Relaxed structures from a DFT study of Ti(OiPr)4 adsorbed on 4H-SiC(0001), with one OH on each top Si atom

They can include metastable forms and reference structures, such as a clean host or a free molecule. Learned potentials proposed many of the starting structures, and made any amorphous part.

A slab (C100H72O26Si88Ti), relaxed in r2SCAN+rVV10 with the first 66 atoms held:
287
Lattice="14.0911 0 0 -4.026 12.7843 0 0 0 35" pbc="T T F"
H 0 0 5
H 3.02 0.581 5
H 6.039 1.162 5
H 9.059 1.743 5
H 12.078 2.324 5
H 1.007 2.905 5
H 4.026 3.486 5
H 7.046 4.067 5
H 10.065 4.649 5
H -1.006 5.23 5
H 2.013 5.811 5
H 5.033 6.392 5
H 8.052 6.973 5
H 11.072 7.554 5
H 0 8.135 5
H 3.02 8.716 5
H 6.039 9.297 5
H 9.059 9.879 5
H -2.013 10.46 5
H 1.007 11.041 5
H 4.026 11.622 5
H 7.046 12.203 5
C 0 0 6.098
C 3.019 0.581 6.098
C 6.039 1.162 6.098
C 9.059 1.743 6.098
C 12.078 2.324 6.098
C 1.006 2.906 6.098
C 4.026 3.487 6.098
C 7.045 4.068 6.098
C 10.065 4.649 6.098
C -1.006 5.23 6.098
C 2.013 5.811 6.098
C 5.032 6.392 6.098
C 8.052 6.973 6.098
C 11.072 7.554 6.098
C 0 8.136 6.098
C 3.019 8.717 6.098
C 6.039 9.298 6.098
C 9.059 9.879 6.098
C -2.013 10.46 6.098
C 1.006 11.041 6.098
C 4.026 11.622 6.098
C 7.045 12.203 6.098
Si 9.394 0 6.729
Si 12.414 0.581 6.729
Si 1.342 1.162 6.729
Si 4.362 1.743 6.729
Si 7.381 2.324 6.729
Si 10.4 2.906 6.729
Si -0.671 3.487 6.729
Si 2.349 4.068 6.729
Si 5.368 4.649 6.729
Si 8.387 5.23 6.729
Si 11.407 5.811 6.729
Si 0.336 6.392 6.729
Si 3.355 6.973 6.729
Si 6.375 7.554 6.729
Si 9.394 8.136 6.729
Si -1.677 8.717 6.729
Si 1.342 9.298 6.729
Si 4.362 9.879 6.729
Si 7.381 10.46 6.729
Si 10.4 11.041 6.729
Si -0.671 11.622 6.729
Si 2.349 12.203 6.729
C 9.395 -0.001 8.616
C 12.413 0.582 8.616
C 1.342 1.163 8.617
C 4.361 1.744 8.616
C 7.382 2.324 8.616
C 10.4 2.906 8.616
C -0.671 3.487 8.618
C 2.347 4.069 8.617
C 5.368 4.648 8.616
C 8.387 5.231 8.616
C 11.408 5.81 8.617
C 0.335 6.393 8.618
C 3.355 6.972 8.617
C 6.374 7.555 8.616
C 9.395 8.135 8.617
C -1.678 8.717 8.618
C 1.342 9.296 8.617
C 4.361 9.879 8.617
C 7.382 10.459 8.617
C 10.4 11.042 8.617
C -0.671 11.621 8.617
C 2.348 12.203 8.617
Si -0.001 0.001 9.245
Si 3.019 0.58 9.244
Si 6.038 1.163 9.243
Si 9.059 1.742 9.244
Si 12.077 2.325 9.244
Si 1.006 2.906 9.247
Si 4.024 3.487 9.244
Si 7.046 4.066 9.244
Si 10.064 4.649 9.244
Si -1.006 5.23 9.249
Si 2.01 5.811 9.248
Si 5.033 6.391 9.245
Si 8.051 6.974 9.245
Si 11.073 7.553 9.247
Si -0.002 8.136 9.248
Si 3.02 8.715 9.245
Si 6.038 9.298 9.245
Si 9.06 9.877 9.246
Si -2.014 10.46 9.247
Si 1.007 11.039 9.245
Si 4.025 11.623 9.244
Si 7.046 12.202 9.244
C -0.002 0.003 11.128
C 3.022 0.578 11.126
C 6.037 1.165 11.125
C 9.061 1.739 11.126
C 12.076 2.326 11.126
C 1.008 2.904 11.132
C 4.024 3.489 11.125
C 7.048 4.064 11.126
C 10.062 4.65 11.125
C -1.004 5.228 11.134
C 2.009 5.812 11.132
C 5.036 6.388 11.127
C 8.049 6.976 11.128
C 11.075 7.55 11.131
C -0.003 8.137 11.133
C 3.023 8.713 11.128
C 6.037 9.3 11.129
C 9.062 9.875 11.13
C -2.015 10.462 11.131
C 1.009 11.037 11.128
C 4.024 11.625 11.127
C 7.048 12.199 11.127
Si 7.713 0.585 11.761
Si 10.74 1.157 11.761
Si -0.34 1.748 11.763
Si 2.688 2.319 11.761
Si 5.699 2.909 11.761
Si 8.727 3.481 11.76
Si 11.738 4.071 11.763
Si 0.672 4.645 11.777
Si 3.687 5.233 11.762
Si 6.714 5.805 11.761
Si 9.725 6.394 11.762
Si -1.339 6.968 11.776
Si 1.674 7.558 11.767
Si 4.701 8.13 11.763
Si 7.714 8.72 11.764
Si 10.74 9.291 11.767
Si -0.339 9.881 11.768
Si 2.689 10.454 11.761
Si 5.7 11.044 11.762
Si 8.727 11.618 11.761
Si -2.352 12.207 11.763
Si 0.674 12.78 11.758
C 8.727 3.468 13.65
C 11.727 4.073 13.649
C 3.679 5.236 13.649
C 9.714 6.396 13.648
C 0.677 12.771 13.646
C 7.701 0.588 13.653
C 10.741 1.146 13.652
C -0.352 1.751 13.655
C 2.69 2.308 13.65
C 5.688 2.913 13.653
C 0.673 4.636 13.677
C 6.716 5.794 13.653
C -1.339 6.961 13.673
C 1.665 7.563 13.655
C 4.705 8.119 13.655
C 7.704 8.724 13.659
C 10.741 9.282 13.66
C -0.348 9.885 13.662
C 2.691 10.445 13.652
C 5.689 11.048 13.655
C 8.728 11.609 13.651
C -2.363 12.211 13.656
Si 14.069 0.007 14.262
Si 3.025 0.559 14.26
Si 6.017 1.169 14.258
Si 9.061 1.721 14.259
Si 12.054 2.332 14.261
Si 1.01 2.881 14.264
Si 4.004 3.493 14.259
Si 7.049 4.044 14.26
Si 10.042 4.651 14.258
Si -1.014 5.211 14.29
Si 1.999 5.82 14.274
Si 5.036 6.367 14.263
Si 8.033 6.974 14.26
Si 11.067 7.531 14.278
Si -0.017 8.139 14.278
Si 3.024 8.696 14.26
Si 6.018 9.303 14.264
Si 9.061 9.862 14.261
Si -2.033 10.464 14.263
Si 1.011 11.024 14.257
Si 4.005 11.628 14.261
Si 7.048 12.182 14.26
O 3.016 0.44 15.912
O 5.892 1.163 15.91
O 9.038 1.596 15.91
O 11.933 2.337 15.912
O 1.017 2.716 15.913
O 3.875 3.483 15.911
O 7.028 3.919 15.91
O 9.896 4.64 15.907
O -1.154 5.044 15.916
O 1.949 5.821 15.915
O 5.02 6.25 15.914
O 7.889 6.964 15.911
O 10.933 7.378 15.907
O -0.118 8.093 15.918
O 3.007 8.587 15.912
O 5.892 9.303 15.916
O 9.036 9.776 15.916
O -2.167 10.458 15.913
O 0.999 10.945 15.904
O 3.883 11.633 15.915
O 7.023 12.065 15.912
O 9.912 12.783 15.913
H 3.877 0.67 16.298
H 0.207 0.807 16.312
H 9.888 1.84 16.31
H 6.243 1.976 16.308
H 1.895 2.906 16.283
H 12.246 3.177 16.289
H 7.882 4.158 16.306
H 4.185 4.311 16.312
H 10.28 5.439 16.304
H 5.881 6.47 16.304
H 2.203 6.669 16.308
H 8.283 7.748 16.322
H 3.87 8.797 16.304
H 6.247 10.114 16.312
H 9.869 10.091 16.302
H -1.735 11.225 16.32
H 1.844 11.231 16.287
H 7.874 12.305 16.312
H 4.246 12.444 16.305
H 0.364 8.776 16.417
H 11.599 7.736 16.524
H -0.615 5.553 16.557
H 0.817 4.237 17.714
H 10.066 8.589 17.95
H 2.374 10.074 17.994
O -0.025 6 18.217
O -2.1 8.1 18.317
O 0.807 8.877 18.431
H -2.766 10.663 18.444
H 0.336 11.452 18.397
H 2.608 5.72 18.519
C 0.655 4.815 18.628
C 10.757 8.613 18.8
Ti -0.433 7.642 18.893
C 1.723 9.87 18.854
H -1.188 3.797 19.08
C 2.001 5.166 19.237
C 0.964 11.131 19.23
C -3.157 10.051 19.257
H 2.543 4.259 19.515
H 10.128 6.685 19.533
H 1.656 11.94 19.477
C -0.238 4.024 19.566
H 9.98 10.472 19.582
H 3.085 8.42 19.691
H 0.239 3.083 19.849
C 10.208 7.712 19.893
C 2.578 9.339 19.992
H 1.869 5.777 20.134
H -2.454 10.097 20.093
H 0.327 10.94 20.098
H 9.216 8.048 20.203
H 3.333 10.074 20.279
H -0.443 4.598 20.473
O -0.476 7.526 20.662
H 10.867 7.726 20.764
H 1.953 9.123 20.862
C -0.636 7.437 22.061
H -1.531 6.826 22.245
H -1.723 9.301 22.183
H 0.698 5.745 22.257
H 0.022 9.451 22.447
H 1.476 7.321 22.478
C -0.853 8.826 22.637
C 0.57 6.744 22.673
H -1.013 8.771 23.715
H 0.443 6.653 23.754

A slab (C100H72O26Si88Ti), relaxed in r2SCAN+rVV10 with the first 66 atoms held:
287
Lattice="14.0911 0 0 -4.026 12.7843 0 0 0 35" pbc="T T F"
H 0 0 5
H 3.02 0.581 5
H 6.039 1.162 5
H 9.059 1.743 5
H 12.078 2.324 5
H 1.007 2.905 5
H 4.026 3.486 5
H 7.046 4.067 5
H 10.065 4.649 5
H -1.006 5.23 5
H 2.013 5.811 5
H 5.033 6.392 5
H 8.052 6.973 5
H 11.072 7.554 5
H 0 8.135 5
H 3.02 8.716 5
H 6.039 9.297 5
H 9.059 9.879 5
H -2.013 10.46 5
H 1.007 11.041 5
H 4.026 11.622 5
H 7.046 12.203 5
C 0 0 6.098
C 3.019 0.581 6.098
C 6.039 1.162 6.098
C 9.059 1.743 6.098
C 12.078 2.324 6.098
C 1.006 2.906 6.098
C 4.026 3.487 6.098
C 7.045 4.068 6.098
C 10.065 4.649 6.098
C -1.006 5.23 6.098
C 2.013 5.811 6.098
C 5.032 6.392 6.098
C 8.052 6.973 6.098
C 11.072 7.554 6.098
C 0 8.136 6.098
C 3.019 8.717 6.098
C 6.039 9.298 6.098
C 9.059 9.879 6.098
C -2.013 10.46 6.098
C 1.006 11.041 6.098
C 4.026 11.622 6.098
C 7.045 12.203 6.098
Si 9.394 0 6.729
Si 12.414 0.581 6.729
Si 1.342 1.162 6.729
Si 4.362 1.743 6.729
Si 7.381 2.324 6.729
Si 10.4 2.906 6.729
Si -0.671 3.487 6.729
Si 2.349 4.068 6.729
Si 5.368 4.649 6.729
Si 8.387 5.23 6.729
Si 11.407 5.811 6.729
Si 0.336 6.392 6.729
Si 3.355 6.973 6.729
Si 6.375 7.554 6.729
Si 9.394 8.136 6.729
Si -1.677 8.717 6.729
Si 1.342 9.298 6.729
Si 4.362 9.879 6.729
Si 7.381 10.46 6.729
Si 10.4 11.041 6.729
Si -0.671 11.622 6.729
Si 2.349 12.203 6.729
C 9.395 -0.001 8.616
C 12.413 0.582 8.616
C 1.343 1.162 8.616
C 4.361 1.745 8.616
C 7.382 2.324 8.616
C 10.4 2.906 8.616
C -0.67 3.486 8.616
C 2.348 4.07 8.618
C 5.369 4.648 8.617
C 8.387 5.231 8.616
C 11.408 5.81 8.616
C 0.335 6.394 8.618
C 3.356 6.973 8.618
C 6.374 7.555 8.617
C 9.395 8.135 8.616
C -1.677 8.717 8.618
C 1.343 9.297 8.618
C 4.36 9.879 8.617
C 7.382 10.459 8.617
C 10.401 11.041 8.617
C -0.67 11.621 8.617
C 2.347 12.203 8.617
Si -0.001 0.001 9.244
Si 3.02 0.581 9.244
Si 6.038 1.163 9.243
Si 9.06 1.742 9.244
Si 12.077 2.325 9.244
Si 1.007 2.905 9.245
Si 4.024 3.488 9.246
Si 7.047 4.067 9.244
Si 10.064 4.65 9.244
Si -1.006 5.229 9.245
Si 2.012 5.814 9.249
Si 5.033 6.391 9.247
Si 8.051 6.974 9.244
Si 11.073 7.553 9.245
Si 3.019 8.714 9.249
Si 6.037 9.298 9.245
Si 9.06 9.877 9.244
Si -2.013 10.46 9.247
Si 1.006 11.039 9.248
Si 4.025 11.622 9.245
Si 7.046 12.202 9.244
Si 0.001 8.136 9.25
C -0.002 0.003 11.127
C 3.022 0.579 11.126
C 6.038 1.165 11.124
C 9.062 1.74 11.127
C 12.076 2.327 11.127
C 1.01 2.902 11.127
C 4.024 3.49 11.13
C 7.05 4.065 11.126
C 10.063 4.652 11.127
C -1.004 5.227 11.127
C 2.01 5.815 11.134
C 5.035 6.389 11.131
C 8.05 6.975 11.126
C 11.075 7.551 11.127
C 0.001 8.138 11.136
C 3.021 8.712 11.134
C 6.037 9.299 11.129
C 9.063 9.875 11.127
C -2.013 10.462 11.132
C 1.008 11.037 11.132
C 4.024 11.624 11.127
C 7.05 12.199 11.127
Si 7.713 0.585 11.76
Si 10.741 1.156 11.762
Si -0.339 1.747 11.761
Si 2.688 2.32 11.764
Si 5.702 2.909 11.759
Si 8.728 3.482 11.761
Si 11.739 4.072 11.761
Si 0.673 4.644 11.763
Si 3.685 5.235 11.769
Si 6.714 5.806 11.762
Si 9.727 6.396 11.762
Si -1.338 6.968 11.766
Si 1.674 7.557 11.781
Si 4.7 8.13 11.767
Si 7.715 8.72 11.759
Si 10.741 9.291 11.762
Si -0.338 9.88 11.776
Si 2.688 10.455 11.765
Si 5.7 11.045 11.761
Si 8.728 11.616 11.762
Si -2.352 12.208 11.761
Si 0.674 12.781 11.761
C 7.704 0.589 13.65
C 5.694 2.912 13.647
C 0.674 4.632 13.648
C 7.707 8.722 13.648
C 0.677 12.773 13.647
C 10.743 1.144 13.655
C -0.351 1.75 13.652
C 2.69 2.309 13.659
C 8.73 3.47 13.654
C 11.726 4.074 13.651
C 3.676 5.236 13.662
C 6.717 5.795 13.655
C 9.716 6.399 13.654
C -1.336 6.957 13.653
C 1.669 7.56 13.684
C 4.704 8.119 13.661
C 10.743 9.279 13.653
C -0.347 9.883 13.675
C 2.693 10.446 13.653
C 5.692 11.048 13.652
C 8.731 11.604 13.655
C -2.363 12.213 13.65
Si 14.071 0.007 14.26
Si 3.025 0.558 14.261
Si 6.019 1.167 14.259
Si 9.062 1.72 14.26
Si 12.056 2.33 14.261
Si 1.006 2.885 14.261
Si 4.012 3.488 14.258
Si 7.05 4.045 14.259
Si 10.044 4.654 14.261
Si -1.005 5.206 14.26
Si 1.99 5.807 14.289
Si 5.036 6.369 14.266
Si 8.033 6.978 14.261
Si 11.078 7.529 14.263
Si -0.019 8.133 14.295
Si 3.027 8.702 14.28
Si 6.024 9.301 14.253
Si 9.064 9.854 14.26
Si -2.036 10.467 14.263
Si 1.015 11.027 14.268
Si 4.007 11.63 14.258
Si 7.051 12.179 14.262
O 13.947 0.009 15.912
O 2.999 0.424 15.912
O 5.91 1.165 15.911
O 9.037 1.598 15.911
O 11.931 2.325 15.911
O 0.969 2.741 15.91
O 3.937 3.472 15.911
O 7.021 3.923 15.911
O 9.916 4.648 15.911
O -1.038 5.063 15.909
O 1.812 5.681 15.912
O 5.018 6.238 15.916
O 7.91 6.977 15.913
O 11.061 7.411 15.914
O -0.2 8.029 15.923
O 3.018 8.641 15.929
O 5.928 9.298 15.903
O 9.037 9.728 15.912
O -2.203 10.496 15.91
O 1.011 10.973 15.908
O 3.898 11.644 15.909
O 7.036 12.056 15.915
H 3.861 0.612 16.315
H 0.2 0.828 16.303
H 9.888 1.838 16.313
H 6.246 1.986 16.303
H 1.786 3.046 16.333
H 12.292 3.135 16.308
H 4.387 4.245 16.288
H 7.869 4.166 16.315
H -0.19 5.324 16.304
H 10.284 5.45 16.315
H 5.857 6.517 16.316
H -2.157 7.605 16.296
H 8.287 7.78 16.309
H 3.862 8.895 16.34
H 9.892 9.962 16.309
H 6.342 10.085 16.292
H 1.889 11.077 16.304
H -1.895 11.339 16.282
H 7.89 12.301 16.307
H 4.206 12.485 16.286
H 2.239 6.276 16.566
H 0.362 8.518 16.559
H -0.697 10.181 17.693
H 5.116 10.833 17.844
H 3.383 4.829 17.908
O 2.682 6.697 18.232
O 0.927 9.095 18.194
H 6.472 8.812 18.4
H 1.061 11.73 18.485
O 3.933 9.403 18.649
C -0.144 9.945 18.606
C 3.196 5.482 18.767
H 5.218 6.226 18.814
C 4.992 10.325 18.806
Ti 2.469 8.402 18.872
H 1.24 4.635 19.064
H -1.421 8.279 19.093
C 6.264 9.571 19.154
H 7.114 10.256 19.201
C 0.404 11.231 19.199
H -0.412 11.913 19.449
C 4.51 5.738 19.485
C 2.144 4.827 19.644
C -1.05 9.192 19.562
H 3.684 11.853 19.589
H 4.949 4.801 19.834
H -1.907 9.809 19.841
C 4.622 11.361 19.854
H 5.402 12.121 19.927
H 2.51 3.877 20.04
H 6.159 9.081 20.125
H 0.966 11.019 20.113
H 4.351 6.387 20.351
H 1.887 5.481 20.48
H -0.504 8.919 20.469
O 2.268 8.283 20.647
H 4.507 10.888 20.832
H 3.877 8.671 21.842
C 2.793 8.509 21.942
H 2.358 10.626 21.918
H 3.028 6.401 22.371
C 2.157 9.753 22.538
H 1.076 9.62 22.612
C 2.548 7.28 22.8
H 1.476 7.086 22.874
H 2.553 9.941 23.538
H 2.945 7.433 23.805

A slab (C100H72O26Si88Ti), relaxed in r2SCAN+rVV10 with the first 66 atoms held:
287
Lattice="14.0911 0 0 -4.026 12.7843 0 0 0 35" pbc="T T F"
H 0 0 5
H 3.02 0.581 5
H 6.039 1.162 5
H 9.059 1.743 5
H 12.078 2.324 5
H 1.007 2.905 5
H 4.026 3.486 5
H 7.046 4.067 5
H 10.065 4.649 5
H -1.006 5.23 5
H 2.013 5.811 5
H 5.033 6.392 5
H 8.052 6.973 5
H 11.072 7.554 5
H 0 8.135 5
H 3.02 8.716 5
H 6.039 9.297 5
H 9.059 9.879 5
H -2.013 10.46 5
H 1.007 11.041 5
H 4.026 11.622 5
H 7.046 12.203 5
C 0 0 6.098
C 3.019 0.581 6.098
C 6.039 1.162 6.098
C 9.059 1.743 6.098
C 12.078 2.324 6.098
C 1.006 2.906 6.098
C 4.026 3.487 6.098
C 7.045 4.068 6.098
C 10.065 4.649 6.098
C -1.006 5.23 6.098
C 2.013 5.811 6.098
C 5.032 6.392 6.098
C 8.052 6.973 6.098
C 11.072 7.554 6.098
C 0 8.136 6.098
C 3.019 8.717 6.098
C 6.039 9.298 6.098
C 9.059 9.879 6.098
C -2.013 10.46 6.098
C 1.006 11.041 6.098
C 4.026 11.622 6.098
C 7.045 12.203 6.098
Si 9.394 0 6.729
Si 12.414 0.581 6.729
Si 1.342 1.162 6.729
Si 4.362 1.743 6.729
Si 7.381 2.324 6.729
Si 10.4 2.906 6.729
Si -0.671 3.487 6.729
Si 2.349 4.068 6.729
Si 5.368 4.649 6.729
Si 8.387 5.23 6.729
Si 11.407 5.811 6.729
Si 0.336 6.392 6.729
Si 3.355 6.973 6.729
Si 6.375 7.554 6.729
Si 9.394 8.136 6.729
Si -1.677 8.717 6.729
Si 1.342 9.298 6.729
Si 4.362 9.879 6.729
Si 7.381 10.46 6.729
Si 10.4 11.041 6.729
Si -0.671 11.622 6.729
Si 2.349 12.203 6.729
C 9.395 0 8.616
C 12.413 0.582 8.616
C 1.343 1.161 8.616
C 4.361 1.745 8.617
C 7.381 2.324 8.617
C 10.4 2.906 8.616
C -0.67 3.486 8.616
C 2.348 4.069 8.618
C 5.369 4.648 8.618
C 8.386 5.231 8.617
C 11.408 5.81 8.616
C 0.336 6.393 8.618
C 3.356 6.972 8.618
C 6.373 7.554 8.617
C 9.394 8.134 8.617
C -1.677 8.717 8.617
C 1.343 9.297 8.617
C 4.361 9.879 8.617
C 7.382 10.459 8.616
C 10.4 11.042 8.616
C -0.671 11.622 8.616
C 2.348 12.205 8.616
Si -0.001 0.001 9.244
Si 3.02 0.58 9.245
Si 6.037 1.164 9.246
Si 9.059 1.742 9.244
Si 12.077 2.325 9.244
Si 1.007 2.905 9.245
Si 4.025 3.489 9.248
Si 7.045 4.067 9.247
Si 10.064 4.649 9.244
Si -1.006 5.229 9.245
Si 2.013 5.812 9.249
Si 5.033 6.39 9.249
Si 8.05 6.974 9.246
Si 11.073 7.553 9.244
Si 0.001 8.136 9.247
Si 3.019 8.714 9.247
Si 6.038 9.298 9.245
Si 9.059 9.877 9.245
Si -2.014 10.461 9.244
Si 1.007 11.04 9.244
Si 4.025 11.623 9.243
Si 7.046 12.202 9.244
C 14.089 0.003 11.127
C 3.022 0.578 11.127
C 6.037 1.166 11.13
C 9.062 1.741 11.127
C 12.075 2.327 11.127
C 1.009 2.902 11.127
C 4.024 3.49 11.133
C 7.048 4.065 11.132
C 10.063 4.651 11.126
C -1.003 5.226 11.126
C 2.013 5.814 11.135
C 5.035 6.387 11.133
C 8.05 6.975 11.129
C 11.076 7.551 11.126
C 0 8.137 11.131
C 3.021 8.712 11.131
C 6.037 9.3 11.127
C 9.062 9.875 11.128
C -2.015 10.463 11.127
C 1.009 11.039 11.126
C 4.024 11.625 11.125
C 7.049 12.2 11.127
Si 7.714 0.584 11.76
Si 10.74 1.157 11.762
Si -0.34 1.747 11.761
Si 2.687 2.32 11.765
Si 5.699 2.91 11.769
Si 8.727 3.482 11.764
Si 11.739 4.072 11.761
Si 0.675 4.644 11.764
Si 3.687 5.232 11.777
Si 6.713 5.807 11.77
Si 9.727 6.395 11.76
Si -1.337 6.967 11.762
Si 1.675 7.556 11.776
Si 4.701 8.131 11.765
Si 7.714 8.72 11.762
Si 10.741 9.292 11.761
Si -0.339 9.883 11.76
Si 2.687 10.456 11.761
Si 5.7 11.045 11.759
Si 8.727 11.617 11.762
Si -2.353 12.208 11.761
Si 0.674 12.78 11.762
C 7.706 0.587 13.649
C 9.719 6.398 13.648
C -0.35 9.888 13.649
C 2.689 10.448 13.648
C 5.69 11.05 13.649
C 10.742 1.146 13.655
C -0.352 1.75 13.652
C 2.689 2.308 13.653
C 5.69 2.911 13.663
C 8.73 3.471 13.656
C 11.728 4.075 13.653
C 0.676 4.632 13.65
C 3.68 5.234 13.675
C 6.716 5.798 13.665
C -1.335 6.955 13.653
C 1.666 7.559 13.675
C 4.705 8.122 13.652
C 7.705 8.724 13.654
C 10.744 9.281 13.654
C 8.729 11.605 13.654
C -2.364 12.211 13.652
C 0.675 12.768 13.655
Si 14.069 0.006 14.261
Si 3.02 0.56 14.262
Si 6.022 1.162 14.256
Si 9.061 1.721 14.26
Si 12.057 2.33 14.261
Si 1.007 2.882 14.261
Si 4.005 3.486 14.285
Si 7.048 4.047 14.267
Si 10.046 4.655 14.261
Si -1.001 5.205 14.261
Si 1.994 5.808 14.29
Si 5.034 6.377 14.277
Si 8.038 6.977 14.263
Si 11.077 7.529 14.259
Si -0.023 8.143 14.262
Si 3.027 8.703 14.272
Si 6.02 9.305 14.255
Si 9.064 9.856 14.262
Si -2.033 10.467 14.259
Si 1.011 11.018 14.259
Si 4.006 11.626 14.26
Si 7.049 12.18 14.26
O 13.945 0.002 15.912
O 2.993 0.418 15.912
O 5.927 1.131 15.909
O 9.031 1.595 15.912
O 11.929 2.325 15.912
O 0.973 2.74 15.91
O 3.843 3.384 15.918
O 7.026 3.917 15.916
O 9.927 4.653 15.913
O -1.015 5.087 15.913
O 1.807 5.698 15.918
O 4.969 6.29 15.916
O 7.961 6.972 15.91
O 11.052 7.406 15.911
O -0.188 8.177 15.91
O 3.019 8.652 15.913
O 5.902 9.314 15.905
O 9.052 9.738 15.916
O -2.156 10.471 15.911
O 0.983 10.887 15.911
O 3.897 11.624 15.912
O 7.025 12.056 15.912
H 3.831 0.685 16.322
H 0.211 0.813 16.308
H 9.876 1.846 16.318
H 6.373 1.898 16.302
H 1.814 3.014 16.312
H 12.292 3.131 16.313
H 7.845 4.234 16.328
H -0.139 5.276 16.29
H 10.29 5.462 16.307
H -2.185 7.642 16.306
H 8.386 7.752 16.299
H 3.895 8.783 16.307
H 0.122 9.022 16.276
H 9.905 9.987 16.306
H 6.229 10.143 16.291
H 1.845 11.081 16.312
H -1.813 11.291 16.301
H 7.875 12.295 16.313
H 4.242 12.443 16.302
H 5.699 6.691 16.422
H 4.259 4.031 16.517
H 2.367 6.188 16.554
H 1.204 7.767 17.716
H 5.862 2.881 17.859
H 7.253 8.592 17.865
O 2.864 6.741 18.227
H 3.586 2.084 18.435
O 4.699 4.449 18.367
O 5.836 7.239 18.361
H 2.898 9.399 18.461
C 1.773 7.568 18.628
C 5.362 3.256 18.757
C 6.832 8.157 18.778
Ti 4.463 6.176 18.884
H 8.342 6.629 18.901
H 5.433 9.781 19.003
C 4.332 2.241 19.216
H 0.586 5.852 19.176
C 2.282 8.88 19.196
H 4.809 1.283 19.438
H 7.132 4.289 19.432
C 7.923 7.417 19.53
H 1.445 9.529 19.463
C 0.895 6.807 19.606
C 6.201 9.274 19.59
C 6.423 3.546 19.804
H 0 7.385 19.844
H 8.728 8.099 19.812
H 6.953 10.009 19.884
H 6.976 2.636 20.049
H 3.824 2.597 20.115
H 2.879 8.701 20.096
H 7.515 6.963 20.438
H 1.439 6.612 20.534
H 5.736 8.87 20.493
H 5.964 3.93 20.718
O 4.361 6.262 20.653
H 2.52 4.767 21.785
C 4.063 6.258 22.031
H 3.359 7.082 22.213
H 4.096 4.116 22.26
C 3.399 4.943 22.405
H 5.797 7.45 22.527
H 6.051 5.701 22.644
C 5.336 6.507 22.822
H 3.091 4.956 23.452
H 5.118 6.547 23.891
